Relaxed surfaces of Mn3Se2S4 (P21/c)

Miller indices refer to the conventional cell with roughly a = 18.6 Å, b = 6.2 Å, c = 6.2 Å, beta = 90.1°. A slab's termination, or an adsorbate's site, needn't be the most stable one. Unless it was free, the lattice is the bulk crystal's, which may come from another functional.

A (100) slab (24 Mn, 32 S and 16 Se atoms, net moment 0.1 μB), relaxed in r2SCAN:
72
Lattice="6.1738 0 0 0 6.1869 0 0 0 51.4401" pbc="T T F"
S 2.033 0.71 7.99
S 0.249 3.959 8.037
Mn 0.503 5.841 8.856
Se 4.968 1.147 8.994
Se 3.695 4.022 9.627
Mn 3.006 0.201 10.162
Mn 6.086 3.209 10.303
Se 2.404 2.563 10.991
Se 0.864 5.606 11.135
S 5.568 2.666 12.788
S 3.771 5.779 12.827
Mn 3.109 3.322 13.437
Mn 6.165 0.23 13.476
S 2.523 0.778 14.028
S 0.617 3.863 14.004
S 3.724 3.877 15.834
S 5.581 0.791 15.856
Mn 3.129 0.186 16.423
Mn 6.172 3.282 16.42
S 2.491 2.647 17
S 0.643 5.733 17.002
S 5.597 2.661 18.846
S 3.716 5.756 18.845
Mn 0.075 0.173 19.376
Mn 3.065 3.268 19.372
S 2.492 0.787 20.042
S 0.647 3.88 20.043
Se 5.541 0.874 21.852
Se 3.775 3.967 21.851
Mn 3.134 0.204 22.572
Mn 0.009 3.298 22.572
Se 2.453 2.607 23.261
Se 0.69 5.701 23.262
S 5.593 2.707 25.115
S 3.727 5.8 25.114
Mn 0.043 0.241 25.71
Mn 3.103 3.334 25.71
S 2.498 0.828 26.317
S 0.648 3.922 26.317
Se 5.539 0.93 28.166
Se 3.783 4.023 28.166
Mn 3.114 0.268 28.837
Mn 0.033 3.361 28.839
Se 2.461 2.664 29.577
Se 0.688 5.757 29.576
S 5.593 2.746 31.392
S 3.732 5.841 31.388
Mn 0.015 0.31 32.046
Mn 3.137 3.406 32.045
S 2.507 0.874 32.581
S 0.644 3.965 32.587
S 5.581 0.884 34.431
S 3.75 3.984 34.431
Mn 3.129 0.299 34.987
Mn 0.02 3.384 35.002
S 2.504 2.746 35.574
S 0.65 5.838 35.585
S 5.636 2.726 37.398
S 3.694 5.845 37.377
Mn 3.084 3.301 37.95
Mn 0.033 0.205 37.969
S 2.513 0.854 38.647
S 0.688 3.9 38.641
Se 3.919 4.19 40.222
Se 5.504 0.951 40.366
Mn 3.022 0.273 41.031
Mn 6.155 3.334 41.074
Se 0.658 5.707 41.717
Se 1.948 2.358 42.271
Mn 3.583 3.963 42.534
S 5.222 2.808 43.193
S 3.507 6.039 43.182

A (100) slab (24 Mn, 32 S and 16 Se atoms, net moment 1.7 μB), relaxed in r2SCAN:
72
Lattice="6.1738 0 0 0 6.1869 0 0 0 51.4401" pbc="T T F"
S 2.059 0.693 7.994
S 0.271 3.947 8.033
Mn 0.525 5.828 8.856
Se 4.992 1.133 8.995
Se 3.714 4.002 9.623
Mn 3.028 0.184 10.169
Mn 6.102 3.196 10.297
Se 2.419 2.553 10.99
Se 0.876 5.588 11.133
S 5.581 2.656 12.781
S 3.783 5.77 12.815
Mn 3.121 3.308 13.432
Mn 0.002 0.22 13.468
S 2.534 0.767 14.017
S 0.629 3.852 13.998
S 5.591 0.781 15.845
S 3.735 3.869 15.823
Mn 3.139 0.178 16.416
Mn 0.009 3.272 16.414
S 2.502 2.638 16.989
S 0.653 5.725 16.992
S 5.606 2.655 18.834
S 3.725 5.749 18.833
Mn 0.085 0.165 19.368
Mn 3.073 3.26 19.364
S 2.501 0.781 20.028
S 0.656 3.873 20.03
Se 5.548 0.87 21.838
Se 3.783 3.964 21.837
Mn 3.143 0.199 22.569
Mn 0.015 3.293 22.568
Se 2.461 2.605 23.248
Se 0.697 5.698 23.248
S 5.599 2.706 25.099
S 3.733 5.8 25.099
Mn 0.051 0.238 25.701
Mn 3.108 3.332 25.7
S 2.504 0.828 26.302
S 0.655 3.921 26.301
Se 3.788 4.027 28.149
Se 5.544 0.933 28.15
Mn 3.122 0.269 28.835
Mn 0.036 3.363 28.836
Se 2.466 2.667 29.56
Se 0.693 5.761 29.561
S 5.599 2.753 31.373
S 3.737 5.848 31.371
Mn 0.021 0.315 32.037
Mn 3.14 3.41 32.032
S 2.513 0.879 32.567
S 0.648 3.973 32.568
S 5.584 0.898 34.413
S 3.753 3.996 34.403
Mn 3.134 0.304 34.987
Mn 0.025 3.4 34.991
S 2.513 2.758 35.553
S 0.648 5.852 35.57
S 5.624 2.766 37.392
S 3.699 5.864 37.383
Mn 3.078 3.32 37.936
Mn 0.046 0.257 37.96
S 2.475 0.89 38.586
S 0.687 3.944 38.615
Se 3.936 4.192 40.266
Se 5.506 0.999 40.377
Mn 6.129 3.376 41.09
Mn 3.049 0.36 41.16
Se 0.618 5.708 41.74
Se 1.845 2.414 42.367
Mn 3.54 3.923 42.534
S 5.117 2.866 43.293
S 3.279 5.774 43.444

A (100) slab (24 Mn, 32 S and 16 Se atoms), relaxed in r2SCAN with the first 50 atoms held:
72
Lattice="6.1738 0 0 0 6.1869 0 0 0 49.6306" pbc="T T F"
S 2.466 0.715 11.605
S 0.621 3.808 11.605
Se 5.506 0.821 13.455
Se 3.755 3.914 13.455
Mn 3.084 0.155 14.139
Mn 0.003 3.249 14.139
Se 2.432 2.555 14.865
Se 0.655 5.648 14.865
S 5.563 2.639 16.68
S 3.698 5.733 16.68
Mn 6.155 0.199 17.339
Mn 3.105 3.292 17.339
S 2.475 0.765 17.876
S 0.612 3.859 17.876
S 5.547 0.784 19.718
S 3.714 3.877 19.718
Mn 3.101 0.183 20.295
Mn 6.16 3.276 20.295
S 2.474 2.64 20.87
S 0.613 5.734 20.87
S 5.575 2.658 22.714
S 3.685 5.752 22.714
Mn 0.046 0.165 23.251
Mn 3.041 3.259 23.251
S 2.463 0.783 23.911
S 0.624 3.876 23.911
Se 5.51 0.873 25.72
Se 3.751 3.967 25.72
Mn 3.106 0.2 26.454
Mn 6.155 3.294 26.454
Se 2.428 2.607 27.131
Se 0.659 5.701 27.131
S 5.565 2.707 28.984
S 3.696 5.801 28.984
Mn 0.013 0.236 29.585
Mn 3.074 3.33 29.585
S 2.466 0.829 30.186
S 0.621 3.922 30.186
Se 5.506 0.934 32.035
Se 3.755 4.028 32.035
Mn 3.084 0.269 32.719
Mn 0.003 3.362 32.719
Se 2.432 2.668 33.445
Se 0.655 5.762 33.445
S 5.563 2.753 35.26
S 3.698 5.846 35.26
Mn 6.155 0.312 35.919
Mn 3.105 3.406 35.919
S 2.475 0.879 36.456
S 0.612 3.972 36.456
Se 5.499 0.903 7.035
Se 3.76 3.996 7.036
Mn 3.263 0.094 8.105
Mn 5.996 3.187 8.105
Se 2.419 2.57 8.402
Se 0.666 5.665 8.401
S 5.532 2.578 10.46
S 3.729 5.672 10.46
Mn 0.065 0.099 10.946
Mn 3.022 3.192 10.946
S 5.547 0.912 38.286
S 3.714 4.006 38.286
Mn 3.129 0.292 38.91
Mn 6.132 3.385 38.91
S 2.467 2.758 39.418
S 0.62 5.852 39.418
S 5.563 2.859 41.416
S 3.697 5.953 41.416
Mn 0.115 0.336 41.726
Mn 2.972 3.429 41.726
S 2.419 1.07 42.475
S 0.668 4.164 42.475

A (201) slab (48 Mn, 64 S and 32 Se atoms), relaxed in r2SCAN with the first 52 atoms held:
144
Lattice="6.1738 0 0 0 44.7731 0 0 0 24.5963" pbc="T T F"
S 3.685 19.877 10.597
S 3.685 42.263 10.597
S 3.714 1.022 10.712
Mn 3.084 7.729 10.735
Se 2.428 14.514 10.658
S 3.714 23.408 10.712
Mn 3.084 30.115 10.735
Se 2.428 36.9 10.658
Mn 0.046 19.096 10.796
Mn 0.046 41.483 10.796
S 2.463 18.204 10.94
S 2.463 40.59 10.94
S 5.563 4.234 11.379
S 5.563 26.621 11.379
Mn 3.105 3.323 11.553
Mn 6.155 14.693 11.605
S 0.613 21.417 11.61
Mn 3.105 25.709 11.553
Mn 6.155 37.079 11.605
S 0.613 43.804 11.61
S 0.612 2.561 11.724
Se 5.506 7.925 11.669
S 0.612 24.948 11.724
Se 5.506 30.312 11.669
Se 2.432 5.788 12.321
S 3.696 11.195 12.275
Se 2.432 28.174 12.321
S 3.696 33.581 12.275
Mn 0.013 10.348 12.456
Mn 3.101 21.539 12.459
Mn 0.013 32.734 12.456
Mn 3.101 43.926 12.459
S 2.466 9.519 12.613
Se 3.751 14.926 12.573
S 2.466 31.906 12.613
Se 3.751 37.313 12.573
Se 0.659 12.788 13.226
S 5.575 18.151 13.165
Se 0.659 35.175 13.226
S 5.575 40.538 13.165
Mn 0.003 6.003 13.302
S 5.547 21.683 13.279
Mn 0.003 28.39 13.302
S 5.547 44.069 13.279
Mn 3.041 17.371 13.363
Mn 3.041 39.757 13.363
S 0.624 16.478 13.508
S 0.624 38.865 13.508
S 3.698 2.509 13.947
S 3.698 24.895 13.947
Mn 6.155 1.597 14.121
Mn 6.155 23.984 14.121
S 3.752 14.646 7.404
Se 3.394 18.328 7.405
S 3.752 37.033 7.404
Se 3.394 40.715 7.405
S 2.385 13.096 7.696
S 2.385 35.483 7.696
Mn 0.048 14.044 7.913
Mn 0.048 36.43 7.913
Se 0.646 16.5 7.991
Se 0.646 38.886 7.991
S 2.018 0.359 8.148
S 2.018 22.746 8.148
S 5.612 2.695 8.154
S 5.227 21.375 8.173
S 5.612 25.081 8.154
S 5.227 43.762 8.173
Mn 2.868 20.547 8.337
Mn 2.868 42.933 8.337
S 0.46 19.85 8.417
S 0.46 42.236 8.417
Mn 3.509 1.954 8.664
Mn 3.509 24.34 8.664
S 3.908 5.709 8.893
Se 3.453 9.539 8.915
S 3.908 28.096 8.893
Se 3.453 31.925 8.915
Se 0.959 7.093 9.012
Mn 3.022 16.535 8.993
Se 0.959 29.479 9.012
Mn 3.022 38.922 8.993
Mn 6.125 4.789 9.06
Mn 6.125 27.176 9.06
S 2.507 4.15 9.17
S 2.507 26.537 9.17
Mn 5.712 8.969 9.487
Mn 5.712 31.355 9.487
Mn 6.149 0.848 9.692
Mn 6.149 23.235 9.692
S 5.487 12.776 9.824
S 5.487 35.163 9.824
Mn 3.061 11.877 9.863
Mn 3.061 34.263 9.863
Se 5.479 16.632 9.95
Se 5.479 39.019 9.95
S 0.604 11.13 10.067
S 0.604 33.517 10.067
S 2.437 0.861 14.129
S 2.479 19.753 14.078
S 2.437 23.247 14.129
S 2.479 42.14 14.078
Se 3.629 6.131 14.373
Se 3.629 28.518 14.373
Mn 2.979 13.084 14.583
Mn 2.979 35.471 14.583
S 5.489 9.454 14.797
S 5.489 31.841 14.797
Mn 2.906 8.836 14.888
Mn 2.906 31.222 14.888
Se 0.427 4.103 14.977
Mn 6.112 19.756 14.974
Se 0.427 26.489 14.977
Mn 6.112 42.143 14.974
S 0.618 7.829 15.053
S 0.618 30.216 15.053
Mn 0.314 11.644 15.342
Mn 0.314 34.03 15.342
Mn 2.735 3.997 15.632
Mn 2.735 26.383 15.632
S 3.579 16.559 15.711
S 3.666 20.12 15.74
S 3.579 38.946 15.711
S 3.666 42.507 15.74
Mn 6.003 15.926 15.778
Mn 6.003 38.312 15.778
Se 5.186 13.575 16.008
S 2.159 15.037 15.998
Se 5.186 35.962 16.008
S 2.159 37.424 15.998
Se 2.538 11.033 16.082
Se 2.538 33.419 16.082
Mn 3.083 22.364 16.314
Mn 3.083 44.75 16.314
S 5.519 0.637 16.434
S 0.28 18.066 16.445
S 5.519 23.024 16.434
S 0.28 40.452 16.445
S 0.667 21.435 16.638
S 0.667 43.822 16.638
Se 4.372 3.584 17.363
Se 4.372 25.97 17.363
Se 2.444 2.277 17.465
Se 2.444 24.664 17.465

A (101) slab (48 Mn, 64 S and 32 Se atoms), relaxed in r2SCAN with the first 56 atoms held:
144
Lattice="6.1738 0 0 0 39.2386 0 0 0 25.7589" pbc="T T F"
S 0.613 12.445 10.644
S 0.613 32.065 10.644
S 2.463 9.169 10.839
S 2.463 28.788 10.839
S 5.565 3.747 11.032
S 5.565 23.366 11.032
Se 3.755 0.433 11.303
Se 3.755 20.052 11.303
Mn 3.074 2.977 11.428
Mn 3.101 12.785 11.431
Mn 3.074 22.596 11.428
Mn 3.101 32.405 11.431
Se 2.428 5.534 11.532
Se 2.428 25.153 11.532
S 0.621 2.218 11.796
S 0.621 21.837 11.796
S 3.698 16.414 11.989
S 3.698 36.033 11.989
S 5.547 13.139 12.185
S 5.547 32.758 12.185
Mn 6.155 5.954 12.4
Mn 6.155 15.579 12.396
Mn 6.155 25.573 12.4
Mn 6.155 35.199 12.396
Se 0.655 18.16 12.492
Se 0.655 37.779 12.492
S 2.475 14.889 12.76
S 2.475 34.509 12.76
S 5.575 9.7 12.999
S 5.575 29.319 12.999
Se 3.751 6.433 13.273
Se 3.751 26.052 13.273
Mn 3.041 8.999 13.395
Mn 3.084 18.624 13.382
Mn 3.041 28.618 13.395
Mn 3.084 38.244 13.382
S 2.474 11.452 13.574
S 2.474 31.071 13.574
S 0.624 8.175 13.768
S 0.624 27.795 13.768
S 3.696 2.753 13.961
S 3.696 22.372 13.961
Se 5.506 19.059 14.232
Se 5.506 38.678 14.232
Mn 0.013 1.983 14.358
Mn 6.16 11.792 14.361
Mn 0.013 21.602 14.358
Mn 6.16 31.411 14.361
Se 0.659 4.54 14.462
Se 0.659 24.159 14.462
S 2.466 1.225 14.726
S 2.466 20.844 14.726
S 5.563 15.42 14.919
S 5.563 35.04 14.919
S 3.714 12.145 15.115
S 3.714 31.764 15.115
S 5.302 11.711 7.326
S 5.302 31.33 7.326
Se 3.352 8.551 7.383
Se 3.352 28.17 7.383
S 0.56 10.23 7.805
Mn 2.947 10.892 7.843
S 2.295 13.232 7.801
S 0.56 29.849 7.805
Mn 2.947 30.511 7.843
S 2.295 32.851 7.801
Se 5.681 1.495 8.1
Se 5.681 21.115 8.1
S 3.799 4.751 8.224
S 3.799 24.371 8.224
Se 0.627 6.401 8.472
Se 0.627 26.02 8.472
Mn 6.069 13.63 8.641
Mn 6.069 33.249 8.641
Mn 6.081 3.89 8.673
Mn 6.081 23.509 8.673
Se 2.063 18.717 8.752
Se 2.063 38.336 8.752
Mn 3.461 1.033 8.941
S 2.438 3.287 8.882
Mn 3.461 20.652 8.941
S 2.438 22.906 8.882
S 5.277 17.301 9.119
S 5.277 36.92 9.119
S 3.556 14.151 9.203
S 3.556 33.77 9.203
Mn 3.028 7.038 9.31
Mn 3.028 26.657 9.31
Mn 2.999 16.553 9.622
Mn 2.999 36.172 9.622
S 0.438 15.83 9.784
S 0.438 35.449 9.784
Se 5.512 7.34 10.217
S 3.715 10.693 10.172
Mn 6.168 19.604 10.158
Se 5.512 26.959 10.217
S 3.715 30.313 10.172
Mn 6.168 39.223 10.158
Mn 0.061 9.946 10.323
Mn 0.061 29.565 10.323
Mn 3.158 14.645 15.477
Se 2.45 17.244 15.544
Mn 3.158 34.265 15.477
Se 2.45 36.864 15.544
Mn 3.081 4.982 15.598
S 0.633 13.894 15.604
Mn 3.081 24.602 15.598
S 0.633 33.514 15.604
S 3.523 8.751 15.984
S 3.523 28.371 15.984
Mn 6.089 7.979 16.156
Mn 6.089 27.599 16.156
S 0.475 10.409 16.548
Mn 6.146 17.548 16.53
S 0.475 30.028 16.548
Mn 6.146 37.167 16.53
S 2.202 7.272 16.661
S 2.202 26.891 16.661
Mn 0.334 3.907 16.804
Mn 0.334 23.527 16.804
S 5.527 1.663 16.893
S 5.527 21.282 16.893
Mn 3.007 1.047 17.081
Se 5.138 5.868 17.078
Mn 2.963 10.938 17.101
Mn 3.007 20.666 17.081
Se 5.138 25.488 17.078
Mn 2.963 30.557 17.101
Se 3.686 18.195 17.326
Se 3.686 37.815 17.326
S 0.73 0.227 17.582
Se 2.569 3.442 17.625
S 0.73 19.846 17.582
Se 2.569 23.061 17.625
Mn 6.034 13.637 17.922
Mn 6.034 33.256 17.922
S 5.392 11.326 17.954
S 3.676 14.309 17.971
S 5.392 30.946 17.954
S 3.676 33.928 17.971
S 2.221 12.826 18.427
Se 0.261 15.903 18.433
S 2.221 32.445 18.427
Se 0.261 35.522 18.433

A (302) slab (48 Mn, 64 S and 32 Se atoms, net moment 2.8 μB), relaxed in r2SCAN with the first 66 atoms held:
144
Lattice="6.1738 0 0 0 41.6398 0 0 0 25.3305" pbc="T T F"
S 3.714 15.533 10.705
S 5.547 36.353 10.705
Se 3.755 1.682 10.804
Se 5.51 8.741 10.837
Se 5.506 22.502 10.804
Se 3.751 29.56 10.837
S 5.565 5.001 11.002
S 3.685 12.014 11.027
S 5.563 18.803 10.971
S 3.696 25.82 11.002
S 5.575 32.834 11.027
S 3.698 39.623 10.971
Mn 3.074 4.182 11.286
Mn 0.046 11.264 11.32
Mn 3.105 17.92 11.256
Mn 0.013 25.002 11.286
Mn 3.041 32.084 11.32
Mn 6.155 38.74 11.256
S 0.621 3.38 11.544
S 0.612 17.185 11.52
S 2.466 24.2 11.544
S 2.475 38.005 11.52
S 2.463 10.396 11.573
S 0.624 31.216 11.573
Se 2.428 6.699 11.748
Se 2.432 20.461 11.714
Se 0.659 27.519 11.748
Se 0.655 41.281 11.714
S 0.613 13.667 11.842
S 2.474 34.487 11.842
Mn 6.155 6.994 12.667
Mn 3.101 13.893 12.669
Mn 0.003 20.795 12.661
Mn 3.106 27.814 12.667
Mn 6.16 34.713 12.669
Mn 3.084 41.615 12.661
S 5.547 14.137 13.465
S 3.714 34.957 13.465
Se 5.506 0.286 13.564
Se 3.751 7.345 13.598
Se 3.755 21.106 13.564
Se 5.51 28.165 13.598
S 3.698 17.407 13.732
S 5.563 38.227 13.732
S 3.696 3.605 13.762
S 5.575 10.618 13.787
S 5.565 24.425 13.762
S 3.685 31.438 13.787
Mn 0.013 2.787 14.047
Mn 6.155 16.524 14.017
Mn 3.074 23.607 14.047
Mn 3.105 37.344 14.017
Mn 3.041 9.868 14.081
Mn 0.046 30.688 14.081
S 2.466 1.984 14.304
S 0.624 9 14.334
S 2.475 15.789 14.28
S 0.621 22.804 14.304
S 2.463 29.82 14.334
S 0.612 36.609 14.28
Se 0.659 5.304 14.509
Se 0.655 19.065 14.475
Se 2.428 26.123 14.509
Se 2.432 39.885 14.475
S 2.474 12.271 14.603
S 0.613 33.091 14.603
Se 5.708 3.16 7.79
Se 3.502 23.984 7.796
Se 3.349 10.096 8.045
S 5.586 16.888 7.963
Se 5.848 31.074 8.065
Se 2.122 0.603 8.18
S 2.007 14.561 8.25
Se 0.875 21.434 8.182
S 3.353 37.703 8.206
S 3.858 19.98 8.275
S 3.801 6.396 8.408
S 5.214 13.17 8.423
S 5.443 27.245 8.407
S 5.261 40.786 8.383
Mn 3.475 2.574 8.525
Mn 5.752 23.439 8.527
S 3.821 34.256 8.498
Mn 3.485 16.222 8.567
Mn 6.104 19.097 8.592
Mn 6.093 5.472 8.698
Mn 2.855 12.396 8.7
Mn 3.157 26.31 8.7
Mn 2.94 39.902 8.656
S 2.449 4.839 8.825
S 2.472 18.477 8.781
S 0.623 25.686 8.817
S 2.463 32.717 8.84
Mn 0.074 33.363 8.797
S 0.493 39.302 8.832
Se 0.595 8.034 8.944
S 0.449 11.684 8.859
Se 2.487 28.862 8.943
S 0.604 35.699 9.159
Mn 6.141 1.299 9.551
Mn 3.051 22.153 9.573
Mn 6.13 15.213 9.684
Mn 3.007 8.484 9.829
Mn 0.062 29.362 9.8
Mn 3.044 36.168 9.892
Mn 6.15 12.418 15.414
Mn 6.123 40.153 15.527
Mn 3.106 19.249 15.606
Mn 3.005 33.392 15.601
Mn 6.151 26.473 15.727
Mn 3.013 5.713 15.768
S 3.698 12.904 16.155
S 5.529 15.853 16.449
Se 5.599 19.764 16.398
Se 3.683 40.59 16.377
S 5.539 2.139 16.501
S 3.605 9.307 16.509
Mn 3.174 15.212 16.489
S 3.706 22.931 16.506
S 5.574 30.117 16.543
S 3.55 36.89 16.465
Mn 3.008 1.491 16.602
Mn 0.055 22.281 16.594
Mn 5.939 36.173 16.607
Mn 6.021 8.691 16.655
Mn 3.014 29.464 16.716
Mn 0.386 32.349 16.722
Mn 0.361 4.39 16.75
S 0.687 14.3 16.805
Mn 2.705 25.177 16.752
S 2.176 7.828 16.949
S 2.134 35.407 16.908
S 0.72 0.598 16.958
S 2.337 21.399 16.961
Se 5.213 6.382 17.148
S 0.277 10.87 17.084
S 0.767 28.604 17.056
S 5.083 34.026 17.051
Se 3.962 27.189 17.219
Se 2.734 17.38 17.293
S 2.496 31.694 17.31
Se 0.255 38.43 17.273
Se 2.602 3.812 17.494
Se 0.444 24.611 17.471
